Relaxed point defects in Mg2SnSiN4 (I-42m)

Each is one defect in a periodic cell, named by the atoms that it adds and removes. Nearby atoms may have rearranged, and its site needn't be the most stable one. Unless it was free, the lattice is the bulk crystal's, which may come from another functional.

N in place of one Si atom (Mg18N37Si8Sn9, charge -2, atomic moments summing to 0.7 μB), loosely relaxed in r2SCAN:
72
Lattice="0 0 -9.4824 -6.767 -6.767 -4.7412 -6.767 6.767 -4.7412" pbc="T T T"
Mg -11.204 0 -16.612
N -12.189 1.321 -15.634
N -9.984 -1.036 -15.298
N -9.946 3.585 -15.268
Sn -11.24 2.271 -14.253
Si -9.027 -0.019 -14.227
Sn -6.781 2.273 -14.204
Si -8.997 4.534 -14.194
Sn -6.747 6.705 -14.192
Sn -11.279 -2.194 -14.07
N -5.525 -3.512 -13.235
N -8.013 -1.014 -13.167
N -9.989 0.966 -13.135
N -5.499 0.995 -13.144
N -7.999 3.562 -13.101
N -5.488 5.451 -13.103
Mg -6.745 -4.487 -11.896
Mg -9.048 -2.273 -11.89
Mg -4.51 -2.336 -11.87
Mg -11.325 -0.012 -11.898
Mg -6.749 -0.027 -11.87
Mg -9.023 2.256 -11.859
Mg -4.521 2.28 -11.827
Mg -6.779 4.602 -11.685
N -7.774 -3.239 -10.572
N -10.309 -1.284 -10.576
N -5.769 -1.293 -10.563
N -3.25 1.224 -10.579
N -7.715 1.266 -10.591
N -10.423 3.105 -10.642
N -12.313 1.173 -10.548
N -5.752 3.298 -10.499
Sn -9.074 4.455 -9.715
Si -6.768 -2.277 -9.483
Sn -9.009 -0.006 -9.536
Sn -4.511 -0.018 -9.474
Si -11.324 2.189 -9.52
Si -2.225 2.181 -9.491
Si -6.771 2.276 -9.477
N -10.259 1.234 -8.485
N -5.791 -3.245 -8.397
N -7.766 -1.268 -8.422
N -3.228 -1.242 -8.373
N -1.242 1.194 -8.402
N -5.782 1.259 -8.414
N -3.156 3.127 -8.388
N -7.808 3.231 -8.43
N -6.127 6.021 -8.359
Mg -6.718 -4.565 -7.119
Mg -9.027 -2.291 -7.122
Mg -4.51 -2.267 -7.118
Mg -6.79 0.014 -7.123
Mg -9.086 2.258 -7.122
Mg -4.51 2.254 -7.129
Mg -6.838 4.491 -7.131
Mg -2.22 -0.006 -7.016
N -8.028 -3.584 -5.859
N -5.515 -0.972 -5.844
N -8.044 1.002 -5.813
N -3.537 0.983 -5.811
N -5.517 3.521 -5.827
N -8.016 5.498 -5.788
N -0.592 -0.377 -5.584
Sn -6.777 -2.273 -4.799
Sn -2.246 2.239 -4.781
Si -4.516 -0.023 -4.733
Si -4.516 4.492 -4.737
N -0.329 -0.084 -4.393
N -3.535 -1.046 -3.695
N -3.514 3.492 -3.682
N -1.009 0.928 -3.63
Mg -2.301 -0.097 -2.357

N in place of one Si atom (Mg18N37Si8Sn9, charge -4, atomic moments summing to 0.7 μB), loosely relaxed in r2SCAN:
72
Lattice="0 0 -9.4824 -6.767 -6.767 -4.7412 -6.767 6.767 -4.7412" pbc="T T T"
N -12.273 -1.243 -17.948
Mg -11.382 0.063 -16.555
N -10.057 -1.003 -15.29
N -12.957 0.034 -14.179
Si -9.064 -0.023 -14.204
Sn -6.823 2.277 -14.225
Si -8.921 4.61 -14.106
N -5.614 -3.559 -13.353
N -5.544 0.985 -13.166
N -8.052 -1.03 -13.149
N -9.978 0.977 -13.087
N -7.934 3.59 -13.038
Mg -9.017 -2.348 -11.868
Mg -6.732 -0.073 -11.866
Mg -11.32 -0.033 -11.922
Mg -6.691 -4.623 -11.807
Mg -4.587 -2.59 -11.793
Mg -4.517 2.208 -11.844
Mg -8.981 2.278 -11.825
Mg -6.664 4.616 -11.715
N -4.807 -4.801 -11.269
N -10.324 -1.339 -10.651
N -6.594 6.474 -10.675
N -7.718 1.206 -10.594
N -10.351 3.173 -10.633
N -7.768 -3.32 -10.543
N -5.79 -1.342 -10.523
N -3.342 1.191 -10.469
N -5.782 3.191 -10.52
N -3.091 -3.082 -10.387
Sn -9.051 -0.054 -9.587
Si -6.804 -2.316 -9.462
Si -6.819 2.222 -9.456
Si -2.281 2.172 -9.455
Sn -4.44 -4.433 -9.399
Sn -4.539 -0.082 -9.395
Sn -4.508 4.446 -9.4
N -10.311 1.164 -8.606
N -5.902 5.82 -8.491
N -7.831 -1.304 -8.425
N -5.836 1.219 -8.374
N -1.251 1.224 -8.385
N -7.876 3.159 -8.4
N -5.808 -3.219 -8.335
N -3.172 -1.206 -8.264
N -3.23 3.118 -8.347
Mg -6.903 4.507 -7.182
Mg -6.874 -4.542 -7.142
Mg -9.127 -2.289 -7.137
Mg -4.506 -2.238 -7.069
Mg -6.882 0.004 -7.118
Mg -9.344 2.21 -7.061
Mg -4.544 2.183 -7.086
Mg -2.08 -0.02 -6.913
N -5.553 -5.544 -5.933
N -5.582 -0.961 -5.856
N -5.575 3.516 -5.879
N -8.152 -3.538 -5.811
N -3.548 0.923 -5.798
N -8.112 0.997 -5.799
Si -4.561 -4.56 -4.859
Sn -2.278 -2.223 -4.894
Sn -6.743 -6.727 -4.769
Sn -6.831 -2.281 -4.82
Si -4.577 4.511 -4.793
Si -4.557 -0.064 -4.718
Sn -2.322 2.218 -4.67
N -3.649 3.542 -3.696
N -3.694 -1.136 -3.625
N -1.395 1.143 -3.363
Mg -2.432 -0.11 -2.322
N -1.223 -1.21 -1.033

N in place of one Sn atom (Mg18N37Si9Sn8, charge +1, atomic moments summing to 1.4 μB), loosely relaxed in r2SCAN:
72
Lattice="0 0 -9.4824 -6.767 -6.767 -4.7412 -6.767 6.767 -4.7412" pbc="T T T"
N -12.003 -1.49 -17.722
Mg -11.234 0.012 -16.606
N -9.988 -1.022 -15.296
N -12.509 0.979 -15.316
Sn -11.256 -2.273 -14.215
Sn -6.81 -2.283 -14.213
Si -13.491 -0.005 -14.231
Si -9.025 -0.002 -14.228
Sn -11.261 2.27 -14.246
Sn -6.806 2.278 -14.244
N -5.518 -3.536 -13.156
N -9.991 1.019 -13.164
N -5.554 1.001 -13.172
N -8.048 3.596 -13.158
N -12.507 -0.988 -13.147
N -8.059 -1.006 -13.146
Mg -6.732 -4.646 -11.964
Mg -9.004 -2.303 -11.864
Mg -4.547 -2.243 -11.868
Mg -6.811 0.016 -11.863
Mg -4.578 2.272 -11.9
Mg -6.76 4.553 -11.86
Mg -11.24 -0.016 -11.848
Mg -9.028 2.289 -11.84
N -12.026 1.462 -10.722
N -7.73 -3.345 -10.628
N -3.2 -3.139 -10.566
N -10.254 -1.298 -10.575
N -5.829 -1.279 -10.588
N -3.364 1.226 -10.609
N -7.766 1.305 -10.54
N -5.784 3.264 -10.542
N -1.219 -0.93 -10.227
Si -2.359 2.198 -9.601
Si -11.193 -2.333 -9.507
Si -6.787 -2.307 -9.523
Sn -9.017 -0.002 -9.486
Sn -4.623 -0.004 -9.486
N -0.607 0.023 -9.506
Si -11.207 2.316 -9.472
Si -6.786 2.3 -9.452
Si -2.362 -2.198 -9.368
N -1.236 0.926 -8.732
N -5.791 -3.273 -8.433
N -7.765 -1.308 -8.435
N -3.374 -1.238 -8.359
N -10.257 1.291 -8.399
N -5.829 1.273 -8.386
N -3.204 3.139 -8.409
N -7.731 3.34 -8.35
Mg -6.761 -4.565 -7.111
Mg -9.025 -2.295 -7.138
Mg -4.586 -2.285 -7.073
Mg -2.32 -0.073 -7.099
Mg -6.81 -0.022 -7.11
Mg -4.546 2.236 -7.108
Mg -9.005 2.299 -7.112
Mg -6.726 4.639 -7.017
N -8.052 -3.597 -5.818
N -3.46 -3.436 -5.797
N -5.555 -1.007 -5.801
N -0.973 -0.947 -5.837
N -8.058 1.004 -5.827
N -3.54 0.962 -5.837
N -5.515 3.531 -5.819
Sn -2.217 2.182 -4.779
Sn -2.223 -2.193 -4.718
Si -4.555 -0.003 -4.747
N -3.54 -0.968 -3.657
N -0.972 0.938 -3.66
N -3.453 3.422 -3.698
Mg -2.317 0.064 -2.4

N in place of one Sn atom (Mg18N37Si9Sn8, charge -1, atomic moments summing to 1.4 μB), loosely relaxed in r2SCAN:
72
Lattice="0 0 -9.4824 -6.767 -6.767 -4.7412 -6.767 6.767 -4.7412" pbc="T T T"
N -12.031 -1.449 -17.723
Mg -11.252 -0.03 -16.63
N -9.965 -0.995 -15.274
N -12.496 0.974 -15.315
Sn -11.256 -2.263 -14.227
Sn -6.8 -2.283 -14.207
Si -13.475 -0.008 -14.227
Si -9.003 0.004 -14.206
Sn -11.262 2.256 -14.225
Sn -6.778 2.303 -14.224
N -5.53 1.004 -13.162
N -5.503 -3.541 -13.147
N -12.5 -0.985 -13.128
N -8.028 -0.992 -13.12
N -9.977 1.011 -13.136
N -8.047 3.566 -13.117
Mg -6.747 -4.703 -12.008
Mg -4.563 2.325 -11.907
Mg -6.709 4.582 -11.892
Mg -8.994 -2.294 -11.849
Mg -4.524 -2.253 -11.85
Mg -11.231 -0.022 -11.824
Mg -6.778 0.026 -11.84
Mg -9.014 2.291 -11.812
N -7.691 -3.344 -10.653
N -11.963 1.515 -10.747
N -10.243 -1.302 -10.566
N -5.801 -1.276 -10.572
N -3.371 1.289 -10.605
N -7.717 5.814 -10.573
N -3.211 -3.184 -10.546
N -7.757 1.295 -10.514
N -5.801 3.259 -10.519
N -1.345 -1.024 -10.325
N -0.771 0.226 -9.837
Si -2.319 2.217 -9.561
Si -6.774 -2.312 -9.519
Sn -9.032 -0.01 -9.474
Sn -4.576 0.009 -9.478
Si -11.174 2.33 -9.456
Si -11.224 -2.287 -9.422
Si -2.313 -2.207 -9.381
Si -6.775 2.296 -9.427
N -1.352 0.974 -8.698
N -5.809 -3.287 -8.412
N -7.753 -1.305 -8.429
N -3.369 -1.284 -8.355
N -10.241 1.307 -8.376
N -5.811 1.267 -8.366
N -3.214 3.188 -8.398
N -7.715 3.33 -8.315
Mg -9.053 -2.287 -7.151
Mg -2.269 -0.08 -7.152
Mg -6.782 -4.606 -7.058
Mg -4.573 -2.303 -7.065
Mg -6.793 -0.028 -7.101
Mg -8.991 2.289 -7.082
Mg -4.527 2.251 -7.095
Mg -6.747 4.674 -6.964
N -3.522 0.933 -5.86
N -8.054 -3.546 -5.826
N -3.422 -3.412 -5.761
N -5.537 -1.012 -5.792
N -8.026 1.003 -5.805
N -5.495 3.537 -5.813
Sn -2.186 2.165 -4.8
Sn -2.181 -2.172 -4.691
Si -4.53 -0.001 -4.743
N -0.952 0.931 -3.668
N -3.4 3.389 -3.732
N -3.528 -0.957 -3.637
Mg -2.281 0.082 -2.355

N in place of one Sn atom (Mg18N37Si9Sn8, charge -3), loosely relaxed in r2SCAN:
72
Lattice="0 0 -9.4824 -6.767 -6.767 -4.7412 -6.767 6.767 -4.7412" pbc="T T T"
Mg -11.338 0.016 -16.704
N -10.017 -0.942 -15.361
Si -9.024 -0.01 -14.254
Sn -6.788 -2.307 -14.225
N -5.462 -3.502 -13.165
N -12.553 -0.952 -13.15
N -8.034 -0.999 -13.169
N -9.998 0.954 -13.166
N -5.521 0.983 -13.146
N -8.095 3.432 -13.132
N -5.277 5.269 -13.005
Mg -6.759 -4.56 -11.957
Mg -6.821 4.611 -12.005
Mg -9.039 -2.299 -11.913
Mg -4.517 -2.253 -11.85
Mg -6.799 0.006 -11.855
Mg -4.533 2.295 -11.891
Mg -11.305 0.011 -11.796
Mg -9.093 2.233 -11.787
N -5.768 -5.761 -10.574
N -3.288 -3.287 -10.55
N -7.716 -3.239 -10.612
N -10.272 -1.319 -10.581
N -5.786 -1.247 -10.577
N -3.29 1.291 -10.558
N -5.868 3.252 -10.599
N -7.783 1.251 -10.528
Sn -4.602 4.59 -9.594
Si -6.746 -6.736 -9.491
Si -6.78 -2.251 -9.508
Sn -9.078 -0.018 -9.484
Sn -4.517 -0.002 -9.488
Si -6.783 2.264 -9.469
Sn -4.546 -4.542 -9.436
Si -2.347 -2.347 -9.403
N -0.622 -0.612 -9.411
Si -2.335 2.321 -9.447
N -3.403 3.379 -8.494
N -7.728 -5.774 -8.409
N -5.814 -3.224 -8.423
N -7.77 -1.261 -8.425
N -3.336 -1.324 -8.393
N -5.786 1.249 -8.408
N -10.27 1.31 -8.424
N -7.701 3.279 -8.331
N -1.521 1.521 -8.239
Mg -2.157 -0.047 -7.266
Mg -9.065 -2.269 -7.169
Mg -4.47 2.236 -7.154
Mg -6.757 -4.534 -7.054
Mg -6.761 -0.026 -7.114
Mg -9.022 2.251 -7.11
Mg -4.535 -2.32 -7.047
Mg -6.696 4.576 -7.041
N -5.197 -5.197 -6.082
N -3.52 0.902 -5.853
N -8.088 -3.503 -5.838
N -5.518 -1.012 -5.786
N -0.945 -0.941 -5.827
N -8.017 0.984 -5.836
N -5.48 3.477 -5.82
N -3.354 -3.35 -5.733
N -8.063 5.466 -5.65
Sn -2.189 2.176 -4.851
Si -4.44 -4.438 -4.818
Sn -2.15 -2.146 -4.671
Si -4.506 -0.013 -4.725
Sn -6.771 2.251 -4.746
Si -4.457 4.441 -4.71
N -3.403 3.378 -3.747
N -3.489 -0.93 -3.586
Mg -2.187 0.072 -2.294

N in place of one Sn atom (Mg18N37Si9Sn8, charge -5), loosely relaxed in r2SCAN:
72
Lattice="0 0 -9.4824 -6.767 -6.767 -4.7412 -6.767 6.767 -4.7412" pbc="T T T"
N -11.994 -1.536 -17.611
Mg -11.29 0.027 -16.664
N -9.929 -0.931 -15.36
N -12.516 1.016 -15.321
Sn -11.336 -2.175 -14.385
Sn -6.767 -2.306 -14.204
Si -9 0.004 -14.216
Sn -6.775 2.316 -14.204
Sn -11.349 2.184 -14.079
N -10.166 -3.363 -13.214
N -12.537 -0.977 -13.238
N -5.424 -3.466 -13.128
N -8.001 -0.99 -13.143
N -10.009 0.899 -13.102
N -5.534 1.005 -13.142
N -8.097 3.481 -13.093
N -8.29 -5.238 -12.881
Mg -6.734 -4.526 -11.929
Mg -9.061 -2.245 -11.894
Mg -4.494 2.282 -11.892
Mg -6.782 4.538 -11.907
Mg -4.441 -2.224 -11.793
Mg -6.771 0.009 -11.832
Mg -9.126 2.23 -11.758
Mg -11.537 -0.071 -11.641
N -11.858 1.673 -10.826
N -7.7 -3.168 -10.62
N -5.838 3.187 -10.601
N -3.363 -3.364 -10.457
N -10.291 -1.3 -10.517
N -5.752 -1.233 -10.537
N -7.783 1.239 -10.524
N -3.275 1.322 -10.524
Sn -8.942 -4.566 -9.654
Si -6.743 -6.74 -9.532
Si -2.337 -2.336 -9.455
Si -6.763 -2.235 -9.474
Sn -9.078 0.001 -9.46
Sn -4.455 -0.003 -9.467
Si -6.76 2.237 -9.467
Si -2.312 2.307 -9.38
N -7.748 -5.758 -8.511
N -10.125 -3.404 -8.48
N -5.867 -3.243 -8.361
N -3.291 -1.324 -8.359
N -7.762 -1.238 -8.403
N -5.767 1.231 -8.398
N -10.237 1.345 -8.383
N -7.643 3.25 -8.337
Mg -9.017 -2.296 -7.152
Mg -2.225 -0.018 -7.172
Mg -4.494 2.274 -7.15
Mg -6.763 -0.006 -7.091
Mg -8.993 2.322 -7.051
Mg -4.536 -2.355 -7.02
Mg -6.688 4.624 -7.018
Mg -6.836 -4.768 -6.904
N -3.572 0.937 -5.861
N -8.066 -3.523 -5.777
N -5.526 -1.01 -5.786
N -0.958 -0.959 -5.842
N -7.999 1.018 -5.796
N -5.45 3.497 -5.781
N -3.297 -3.294 -5.676
Si -4.38 -4.379 -4.779
Si -4.528 0.012 -4.729
Sn -2.113 -2.112 -4.579
Si -4.457 4.451 -4.638
N -3.516 -0.872 -3.599
Mg -2.147 0.089 -2.286
N -1.532 -1.518 -1.227
N -0.455 -0.438 -1.226

N in place of one Sn atom (Mg18N37Si9Sn8, charge +2, atomic moments summing to 2 μB), loosely relaxed in r2SCAN:
72
Lattice="0 0 -9.4824 -6.767 -6.767 -4.7412 -6.767 6.767 -4.7412" pbc="T T T"
N -12.043 -1.476 -17.731
Mg -11.237 0.016 -16.606
N -9.994 -1.011 -15.298
N -12.507 0.979 -15.31
Sn -11.267 -2.255 -14.231
Sn -6.793 -2.258 -14.214
Si -13.492 -0.002 -14.225
Si -9.017 -0.006 -14.226
Sn -11.261 2.247 -14.215
Sn -6.787 2.25 -14.234
N -5.519 -3.536 -13.159
N -9.986 1.002 -13.153
N -5.535 0.991 -13.158
N -12.509 -0.982 -13.141
N -8.05 -1.005 -13.144
N -8.033 3.546 -13.125
Mg -6.67 -4.555 -11.865
Mg -9.003 -2.286 -11.86
Mg -4.526 -2.245 -11.859
Mg -11.23 -0.026 -11.852
Mg -6.802 0.009 -11.857
Mg -4.582 2.281 -11.896
Mg -9.027 2.256 -11.812
Mg -6.764 4.529 -11.837
N -11.998 1.485 -10.74
N -7.732 -3.315 -10.613
N -10.267 -1.297 -10.569
N -5.808 -1.281 -10.586
N -3.344 1.248 -10.61
N -3.203 -3.175 -10.544
N -7.76 1.285 -10.53
N -5.785 3.258 -10.531
N -1.224 -1.038 -10.23
N -0.961 0.108 -9.768
Si -2.377 2.299 -9.65
Si -11.202 -2.329 -9.504
Si -6.778 -2.286 -9.51
Sn -9.022 -0.008 -9.479
Sn -4.617 0.007 -9.493
Si -11.189 2.326 -9.465
Si -6.78 2.281 -9.451
Si -2.368 -2.303 -9.316
N -1.329 0.842 -8.776
N -7.728 -5.803 -8.409
N -5.777 -3.26 -8.431
N -7.756 -1.294 -8.428
N -3.332 -1.234 -8.381
N -10.263 1.293 -8.398
N -5.807 1.274 -8.381
N -3.202 3.162 -8.416
N -7.733 3.308 -8.347
Mg -6.757 -4.545 -7.117
Mg -9.025 -2.269 -7.146
Mg -4.573 -2.278 -7.07
Mg -6.796 -0.017 -7.109
Mg -4.529 2.236 -7.104
Mg -9.001 2.276 -7.102
Mg -6.694 4.573 -7.083
Mg -2.322 -0.111 -7.044
N -8.03 -3.559 -5.835
N -3.452 -3.43 -5.79
N -5.532 -1 -5.806
N -0.962 -0.962 -5.818
N -8.047 0.995 -5.822
N -3.526 0.969 -5.827
N -5.521 3.528 -5.812
Sn -2.219 2.21 -4.772
Sn -2.208 -2.208 -4.706
Si -4.542 -0.002 -4.742
N -3.53 -0.979 -3.655
N -3.464 3.44 -3.691
Mg -2.329 0.111 -2.459

N in place of one Sn atom (Mg18N37Si9Sn8, charge -2, atomic moments summing to 0.7 μB), loosely relaxed in r2SCAN:
72
Lattice="0 0 -9.4824 -6.767 -6.767 -4.7412 -6.767 6.767 -4.7412" pbc="T T T"
N -12.038 -1.465 -17.715
Mg -11.245 -0.028 -16.647
N -9.956 -1.01 -15.295
N -12.475 0.984 -15.314
Sn -11.259 -2.253 -14.232
Sn -6.784 -2.305 -14.207
Si -13.456 0.011 -14.228
Si -8.992 -0.006 -14.23
Sn -11.261 2.256 -14.194
Sn -6.797 2.301 -14.224
N -5.479 -3.535 -13.158
N -9.952 0.992 -13.168
N -5.543 1.012 -13.168
N -12.484 -0.973 -13.133
N -8.023 -1.006 -13.138
N -8.066 3.541 -13.102
Mg -6.722 -4.719 -12.042
Mg -8.996 -2.295 -11.857
Mg -4.514 -2.255 -11.853
Mg -4.58 2.33 -11.91
Mg -6.725 4.579 -11.888
Mg -11.224 0.013 -11.809
Mg -6.793 0.029 -11.849
Mg -9.077 2.28 -11.774
N -11.878 1.534 -10.795
N -7.694 -3.357 -10.668
N -10.242 -1.32 -10.564
N -5.809 -1.275 -10.586
N -3.414 1.301 -10.592
N -3.208 -3.19 -10.534
N -7.762 1.293 -10.509
N -5.811 3.267 -10.515
N -1.343 -1.052 -10.309
N -0.945 0.276 -9.955
Si -2.338 2.219 -9.56
Si -6.778 -2.316 -9.531
Sn -9.053 -0.003 -9.474
Sn -4.59 -0.005 -9.475
Si -11.163 2.322 -9.532
Si -11.225 -2.292 -9.417
Si -2.32 -2.217 -9.363
Si -6.782 2.3 -9.42
N -1.374 0.961 -8.715
N -5.825 -3.284 -8.425
N -7.761 -1.304 -8.449
N -10.229 1.318 -8.378
N -5.815 1.261 -8.367
N -3.23 3.196 -8.399
N -3.39 -1.295 -8.349
N -7.687 3.347 -8.291
Mg -9.032 -2.304 -7.161
Mg -2.278 -0.096 -7.15
Mg -6.787 -0.044 -7.109
Mg -8.99 2.295 -7.088
Mg -4.535 2.251 -7.092
Mg -6.747 -4.692 -6.966
Mg -4.576 -2.364 -7.032
Mg -6.727 4.691 -6.952
N -3.52 0.934 -5.855
N -8.062 -3.552 -5.82
N -5.535 -1.016 -5.788
N -0.93 -0.925 -5.828
N -8.015 0.996 -5.825
N -5.497 3.529 -5.799
N -3.345 -3.327 -5.705
Sn -2.175 2.162 -4.796
Si -4.531 0 -4.735
Sn -2.147 -2.118 -4.65
N -0.944 0.935 -3.667
N -3.396 3.379 -3.733
N -3.521 -0.914 -3.605
Mg -2.268 0.118 -2.32

N in place of one Sn atom (Mg18N37Si9Sn8, charge -4, atomic moments summing to 0.7 μB), relaxed in r2SCAN:
72
Lattice="0 0 -9.4824 -6.767 -6.767 -4.7412 -6.767 6.767 -4.7412" pbc="T T T"
Mg -11.311 0.022 -16.674
N -9.962 -0.939 -15.349
Sn -11.325 -2.182 -14.346
Sn -6.771 -2.304 -14.202
Si -9.009 0.002 -14.218
Sn -6.769 2.295 -14.2
N -10.149 -3.381 -13.196
N -12.532 -0.972 -13.217
N -5.437 -3.477 -13.132
N -8.011 -0.991 -13.143
N -10.007 0.926 -13.115
N -5.524 0.996 -13.13
N -8.089 3.481 -13.104
N -5.288 5.274 -12.931
Mg -6.745 -4.543 -11.934
Mg -9.048 -2.256 -11.883
Mg -4.51 2.288 -11.876
Mg -6.781 4.544 -11.905
Mg -4.477 -2.236 -11.802
Mg -6.777 0.009 -11.829
Mg -9.111 2.237 -11.761
Mg -11.44 -0.039 -11.7
N -11.891 1.638 -10.811
N -5.75 -5.749 -10.573
N -7.705 -3.195 -10.607
N -5.832 3.218 -10.578
N -3.335 -3.335 -10.484
N -10.283 -1.304 -10.527
N -5.76 -1.235 -10.536
N -7.776 1.25 -10.517
N -3.288 1.317 -10.52
Sn -8.95 -4.556 -9.604
Si -6.738 -6.737 -9.519
Si -6.766 -2.241 -9.475
Sn -9.074 -0.002 -9.461
Sn -4.474 0 -9.458
Si -6.766 2.253 -9.456
Sn -4.567 -4.565 -9.371
Si -2.332 -2.331 -9.447
Si -2.306 2.298 -9.386
N -7.74 -5.764 -8.476
N -10.149 -3.381 -8.456
N -5.842 -3.237 -8.372
N -3.287 -1.319 -8.363
N -7.761 -1.243 -8.402
N -5.774 1.245 -8.388
N -10.244 1.333 -8.388
N -7.672 3.266 -8.33
N -1.494 1.481 -8.19
Mg -2.221 -0.013 -7.164
Mg -9.023 -2.283 -7.142
Mg -6.76 -0.01 -7.088
Mg -9.003 2.293 -7.061
Mg -4.48 2.257 -7.134
Mg -6.804 -4.677 -6.954
Mg -4.53 -2.341 -7.021
Mg -6.654 4.572 -7.034
N -8.071 -3.517 -5.786
N -5.518 -1.006 -5.777
N -0.95 -0.95 -5.835
N -3.547 0.935 -5.835
N -8.003 1.008 -5.796
N -5.451 3.481 -5.78
N -3.314 -3.312 -5.689
Si -4.397 -4.397 -4.782
Si -4.516 0.002 -4.715
Sn -2.123 -2.12 -4.617
Si -4.469 4.462 -4.646
N -3.503 -0.904 -3.588
Mg -2.199 0.115 -2.294
N -0.482 -0.475 -1.263
N -1.484 -1.483 -1.191

Mg in place of one N atom (Mg19N35Si9Sn9, charge +1), loosely relaxed in r2SCAN:
72
Lattice="0 0 -9.4824 -6.767 -6.767 -4.7412 -6.767 6.767 -4.7412" pbc="T T T"
N -12.246 -1.241 -17.821
Mg -11.753 0.354 -16.009
N -10.073 -0.956 -15.333
Sn -6.766 -6.718 -14.151
Sn -6.728 -2.26 -14.163
Si -9.049 0.045 -14.207
Sn -6.827 2.284 -14.204
N -5.497 -3.564 -13.068
N -10.027 -3.505 -13.123
N -8.064 -0.986 -13.147
N -10.033 1.031 -13.138
N -5.519 1.058 -13.145
N -8.023 3.596 -13.137
Mg -11.329 0.035 -11.884
Mg -6.754 0.031 -11.9
Mg -9.073 2.353 -11.905
Mg -6.852 -4.431 -11.782
Mg -9.056 -2.239 -11.841
Mg -4.546 -2.233 -11.784
Mg -4.542 2.294 -11.822
Mg -6.801 4.53 -11.796
N -7.7 1.396 -10.67
N -3.142 -3.071 -10.571
N -10.327 -1.236 -10.554
N -7.816 -3.212 -10.506
N -5.86 -1.224 -10.525
N -12.278 1.237 -10.517
N -3.26 1.299 -10.53
N -5.773 3.289 -10.524
Sn -8.948 0.153 -9.72
Sn -4.51 -4.35 -9.599
Si -2.22 -2.151 -9.463
Sn -4.538 0.014 -9.467
Si -6.767 2.314 -9.462
Si -6.839 -2.207 -9.435
Si -11.312 2.201 -9.439
Si -2.262 2.238 -9.418
Sn -4.534 4.52 -9.445
N -10.302 -3.137 -8.359
N -7.932 -1.187 -8.403
N -3.273 -1.226 -8.379
N -10.311 1.153 -8.38
N -5.816 1.276 -8.405
N -7.808 3.22 -8.374
N -5.83 5.788 -8.411
N -5.846 -3.159 -8.346
N -1.294 1.271 -8.308
Mg -10.267 -0.892 -7.879
Mg -6.712 -4.573 -7.113
Mg -4.532 -2.237 -7.08
Mg -6.815 0.027 -7.102
Mg -2.306 -0.005 -7.052
Mg -9.089 2.258 -7.069
Mg -4.548 2.257 -7.111
Mg -6.838 4.536 -7.098
Mg -8.81 -2.488 -7.006
N -3.593 -3.577 -5.778
N -1.177 -1.113 -5.771
N -5.528 -0.967 -5.791
N -8.062 1.01 -5.801
N -3.563 1.032 -5.788
N -5.555 3.523 -5.833
N -7.936 -3.613 -5.71
Si -0.151 -0.091 -4.796
Si -4.594 4.494 -4.798
Sn -2.389 -2.315 -4.663
Si -4.546 0.036 -4.714
Sn -2.294 2.267 -4.717
N -1.025 0.986 -3.67
N -3.601 -0.96 -3.611
Mg -2.283 0.014 -2.336
N -1.217 -1.161 -1.029

Mg in place of one N atom (Mg19N35Si9Sn9, charge +3), loosely relaxed in r2SCAN:
72
Lattice="0 0 -9.4824 -6.767 -6.767 -4.7412 -6.767 6.767 -4.7412" pbc="T T T"
N -12.33 -1.142 -17.768
Mg -10.769 -0.173 -16.801
N -10.011 3.52 -15.298
N -9.96 -1.05 -15.246
Sn -11.364 2.168 -14.392
Si -8.986 -4.514 -14.156
Sn -11.229 -2.295 -14.201
Si -9.009 0.008 -14.196
Sn -6.764 2.233 -14.192
Si -9.045 4.488 -14.208
N -5.444 -3.443 -13.194
N -10.065 0.983 -13.195
N -9.96 -3.531 -13.068
N -8.012 -0.976 -13.116
N -5.467 0.993 -13.124
N -8.035 3.512 -13.145
N -7.914 -5.56 -13.026
Mg -6.943 -4.003 -12.06
Mg -9.058 2.24 -11.909
Mg -9.088 -2.164 -11.802
Mg -4.475 -2.231 -11.832
Mg -11.249 0.04 -11.834
Mg -6.732 0.012 -11.849
Mg -4.479 2.244 -11.804
Mg -6.774 4.355 -11.834
Mg -6.526 -6.523 -11.71
N -7.716 1.317 -10.6
N -7.818 -3.195 -10.506
N -5.784 -1.263 -10.55
N -10.317 -1.207 -10.483
N -3.21 1.266 -10.47
N -5.728 3.251 -10.522
Sn -9.066 -4.459 -9.457
Si -6.759 -2.246 -9.454
Sn -8.926 0.039 -9.531
Si -11.261 2.27 -9.498
Si -6.745 2.271 -9.476
Si -11.282 -2.217 -9.414
Sn -4.537 0.001 -9.45
N -5.783 -3.301 -8.456
N -10.203 1.323 -8.457
N -3.255 -1.269 -8.404
N -7.738 -1.246 -8.375
N -5.773 1.301 -8.382
N -7.744 3.277 -8.424
N -10.299 -3.189 -8.325
N -5.749 5.736 -8.324
Mg -4.527 -2.294 -7.17
Mg -6.729 -4.482 -7.094
Mg -8.93 -2.318 -7.06
Mg -6.753 0.035 -7.106
Mg -2.414 -0.008 -7.092
Mg -8.994 2.289 -7.091
Mg -4.524 2.289 -7.062
Mg -6.776 4.442 -7.051
N -3.529 -3.529 -5.87
N -5.448 -0.951 -5.859
N -5.485 -5.485 -5.827
N -0.924 -0.924 -5.792
N -8.027 0.984 -5.807
N -3.517 1.04 -5.78
N -7.975 -3.55 -5.741
N -5.501 3.561 -5.73
Sn -6.725 -2.161 -4.791
Sn -2.328 -2.326 -4.721
Si -4.496 0.021 -4.735
Si -0.191 -0.19 -4.397
N -3.492 -0.977 -3.68
N -1.037 1.015 -3.58
Mg -2.327 -0.009 -2.309
N -1.287 -1.286 -1.089
Sn -0.007 -0.003 -0.157
